Relaxed structures: I4/mcm TlInSe2(100) on R-3m KLaTe2(0001)

2 cells of TlInSe2(100) on 6 of KLaTe2(0001), with [010] along [1-100]; the film is strained by +2.5% and +0.7% in the plane and −0.9% along its normal. The learned potential PET-MAD placed the film on the substrate, for up to three pairs of terminations. DFT then relaxed up to 6 Å on each side of the interface, with the rest of the substrate held and the rest of the film rigid, and the same atoms of each slab alone.

The interface (24 In, 18 K, 18 La, 48 Se, 36 Te and 24 Tl atoms), relaxed in r2SCAN+rVV10:
168
Lattice="-7.0376 -4.0632 0 7.0376 -12.1895 0 0 0 64" pbc="T T F"
K 2.317 -12.209 7.447
K -0.028 -8.145 7.447
K -2.374 -4.082 7.447
Te 2.359 -9.475 9.335
Te 0.013 -5.412 9.335
Te -2.333 -1.349 9.335
Te -0.016 -13.557 9.371
Te -2.362 -9.494 9.371
Te -4.708 -5.43 9.371
La -0.023 -10.85 11.139
La 4.71 -10.828 11.117
La -2.369 -6.787 11.139
La 2.365 -6.765 11.117
La -4.714 -2.724 11.139
La 0.019 -2.702 11.117
Te 2.346 -12.19 12.897
Te 0 -8.126 12.897
Te 4.692 -8.126 12.897
Te -2.346 -4.063 12.897
Te 2.346 -4.063 12.897
Te 0 0 12.897
K 0 -13.544 15.161
K -2.346 -9.481 15.161
K 2.346 -9.481 15.161
K -4.692 -5.418 15.161
K 0 -5.418 15.161
K -2.346 -1.354 15.161
Te 0 -10.835 17.424
Te 4.692 -10.835 17.424
Te -2.346 -6.772 17.424
Te 2.346 -6.772 17.424
Te -4.692 -2.709 17.424
Te 0 -2.709 17.424
La 2.346 -12.19 19.204
La 0 -8.126 19.204
La 4.692 -8.126 19.204
La -2.346 -4.063 19.204
La 2.346 -4.063 19.204
La 0 0 19.204
Te 0 -13.544 20.984
Te -2.346 -9.481 20.984
Te 2.346 -9.481 20.984
Te -4.692 -5.418 20.984
Te 0 -5.418 20.984
Te -2.346 -1.354 20.984
K 0 -10.835 23.248
K 4.692 -10.835 23.248
K -2.346 -6.772 23.248
K 2.346 -6.772 23.248
K -4.692 -2.709 23.248
K 0 -2.709 23.248
Te 2.346 -12.19 25.511
Te 0 -8.126 25.511
Te 4.692 -8.126 25.511
Te -2.346 -4.063 25.511
Te 2.346 -4.063 25.511
Te 0 0 25.511
La -0.004 -13.546 27.306
La -2.365 -9.497 27.306
La 2.359 -9.467 27.312
La -4.717 -5.426 27.304
La 0.013 -5.409 27.305
La -2.328 -1.35 27.31
Te -2.377 -6.784 29.042
Te -0.013 -10.837 29.085
Te 4.729 -10.814 29.056
Te 2.351 -6.762 29.082
Te -4.7 -2.723 29.082
Te 0.01 -2.708 29.084
K 2.42 -12.162 31.023
K -0.069 -8.094 31.071
K -2.348 -4.12 31.085
Se -2.327 -6.625 33.768
Se -1.819 -2.215 33.843
Se 1.025 -12.783 33.918
Se 1.77 -8.348 33.851
In 3.153 -13.582 35.208
In 1.359 -10.545 35.204
Tl -3.824 -9.21 35.231
In -0.273 -7.428 35.186
In -2.125 -4.443 35.195
Tl 1.19 -2.277 35.231
Tl -0.419 -15.41 35.275
Tl 4.72 -8.353 35.257
Se -0.738 -9.659 36.548
Se 3.502 -11.33 36.556
Se 0.018 -5.196 36.56
Se -4.242 -3.642 36.556
Se -0.033 -13.411 37.782
Se 2.852 -7.654 37.778
Se -3.545 -7.31 37.779
Se -0.669 -1.566 37.779
In -0.351 -15.611 39.194
Tl 3.166 -13.575 39.169
In -2.109 -12.561 39.156
Tl 1.408 -10.525 39.184
In -3.87 -9.516 39.194
Tl -0.353 -7.48 39.169
In -5.628 -6.467 39.156
Tl -2.111 -4.43 39.184
Se 4.604 -10.697 40.563
Se -1.788 -10.363 40.566
Se 1.085 -4.602 40.563
Se -5.307 -4.269 40.566
Se 1.087 -12.729 41.782
Se 1.734 -8.331 41.788
Se -2.431 -6.634 41.782
Se -1.784 -2.236 41.788
Tl -0.352 -15.604 43.182
In 3.169 -13.577 43.154
Tl -2.112 -12.559 43.167
In 1.408 -10.532 43.193
Tl -3.87 -9.509 43.182
In -0.35 -7.482 43.154
Tl -5.631 -6.464 43.167
In -2.111 -4.437 43.193
Se 3.49 -11.379 44.564
Se -0.674 -9.681 44.561
Se -0.028 -5.284 44.564
Se -4.193 -3.587 44.561
Se -0.025 -13.41 45.785
Se 2.847 -7.65 45.78
Se -3.544 -7.315 45.785
Se -0.672 -1.555 45.78
In -0.351 -15.611 47.191
Tl 3.166 -13.575 47.165
In -2.109 -12.561 47.152
Tl 1.408 -10.525 47.18
In -3.87 -9.516 47.191
Tl -0.353 -7.48 47.165
In -5.628 -6.467 47.152
Tl -2.111 -4.43 47.18
Se 4.604 -10.697 48.559
Se -1.788 -10.363 48.562
Se 1.085 -4.602 48.559
Se -5.307 -4.269 48.562
Se 1.087 -12.729 49.778
Se 1.734 -8.331 49.784
Se -2.431 -6.634 49.778
Se -1.784 -2.236 49.784
Tl -0.352 -15.604 51.178
In 3.169 -13.577 51.15
Tl -2.112 -12.559 51.163
In 1.408 -10.532 51.189
Tl -3.87 -9.509 51.178
In -0.35 -7.482 51.15
Tl -5.631 -6.464 51.163
In -2.111 -4.437 51.189
Se 3.501 -11.369 52.542
Se -0.684 -9.694 52.539
Se -0.018 -5.274 52.542
Se -4.203 -3.599 52.539
Se -0.004 -13.371 53.823
Se 2.817 -7.676 53.83
Se -3.523 -7.276 53.823
Se -0.701 -1.581 53.83
Tl 3.176 -13.532 55.034
Tl -0.342 -7.437 55.034
Tl 1.357 -10.518 55.053
Tl -2.162 -4.424 55.053
In -0.344 -15.6 55.238
In -2.118 -12.568 55.233
In -3.863 -9.505 55.238
In -5.637 -6.473 55.233
Se 4.562 -10.746 56.496
Se -1.748 -10.33 56.499
Se 1.043 -4.651 56.496
Se -5.267 -4.235 56.499

The strained slab of I4/mcm TlInSe2(100) alone (24 In, 48 Se and 24 Tl atoms), relaxed in r2SCAN+rVV10:
96
Lattice="-7.0376 -4.0632 0 7.0376 -12.1895 0 0 0 35.84" pbc="T T F"
Se 1.089 -12.779 6.574
Se 1.72 -8.359 6.566
Se -2.426 -6.684 6.575
Se -1.798 -2.261 6.568
In 3.219 -13.515 7.889
In 1.293 -10.563 7.897
In -0.299 -7.42 7.891
In -2.221 -4.467 7.897
Tl -0.258 -15.219 8.045
Tl -3.774 -9.128 8.043
Tl 4.501 -8.405 8.025
Tl 0.988 -2.307 8.028
Se 3.45 -11.288 9.3
Se -0.744 -9.643 9.306
Se -0.066 -5.194 9.301
Se -4.262 -3.547 9.303
Se -0.018 -13.391 10.6
Se 2.811 -7.669 10.597
Se -3.538 -7.296 10.599
Se -0.708 -1.575 10.598
Tl 3.15 -13.569 11.944
In -2.125 -12.556 11.931
Tl -0.368 -7.474 11.944
In -5.644 -6.461 11.931
In -0.367 -15.605 11.969
Tl 1.392 -10.52 11.958
In -3.886 -9.511 11.969
Tl -2.126 -4.425 11.958
Se 4.589 -10.692 13.337
Se -1.803 -10.358 13.34
Se 1.07 -4.597 13.337
Se -5.322 -4.263 13.34
Se 1.072 -12.723 14.557
Se 1.719 -8.326 14.562
Se -2.447 -6.628 14.557
Se -1.8 -2.231 14.562
In 3.154 -13.572 15.929
Tl -2.128 -12.553 15.942
In -0.365 -7.477 15.929
Tl -5.647 -6.459 15.942
Tl -0.367 -15.599 15.956
In 1.393 -10.526 15.967
Tl -3.886 -9.504 15.956
In -2.126 -4.432 15.967
Se 3.475 -11.374 17.338
Se -0.69 -9.676 17.335
Se -0.044 -5.279 17.338
Se -4.208 -3.581 17.335
Se -0.04 -13.405 18.56
Se 2.831 -7.644 18.555
Se -3.559 -7.31 18.56
Se -0.687 -1.55 18.555
Tl 3.15 -13.569 19.94
In -2.125 -12.556 19.927
Tl -0.368 -7.474 19.94
In -5.644 -6.461 19.927
In -0.367 -15.605 19.965
Tl 1.392 -10.52 19.954
In -3.886 -9.511 19.965
Tl -2.126 -4.425 19.954
Se 4.589 -10.692 21.333
Se -1.803 -10.358 21.336
Se 1.07 -4.597 21.333
Se -5.322 -4.263 21.336
Se 1.072 -12.723 22.553
Se 1.719 -8.326 22.558
Se -2.447 -6.628 22.553
Se -1.8 -2.231 22.558
In 3.154 -13.572 23.925
Tl -2.128 -12.553 23.938
In -0.365 -7.477 23.925
Tl -5.647 -6.459 23.938
Tl -0.367 -15.599 23.952
In 1.393 -10.526 23.963
Tl -3.886 -9.504 23.952
In -2.126 -4.432 23.963
Se 3.486 -11.364 25.317
Se -0.699 -9.689 25.313
Se -0.033 -5.269 25.317
Se -4.218 -3.594 25.313
Se -0.02 -13.366 26.598
Se 2.802 -7.67 26.605
Se -3.539 -7.271 26.598
Se -0.717 -1.576 26.605
Tl 3.161 -13.526 27.809
Tl 1.342 -10.513 27.828
Tl -0.358 -7.432 27.809
Tl -2.177 -4.418 27.828
In -0.36 -15.595 28.013
In -3.879 -9.5 28.013
In 4.904 -8.499 28.008
In 1.385 -2.405 28.008
Se 4.547 -10.741 29.271
Se -1.764 -10.324 29.274
Se 1.028 -4.646 29.271
Se -5.283 -4.229 29.274
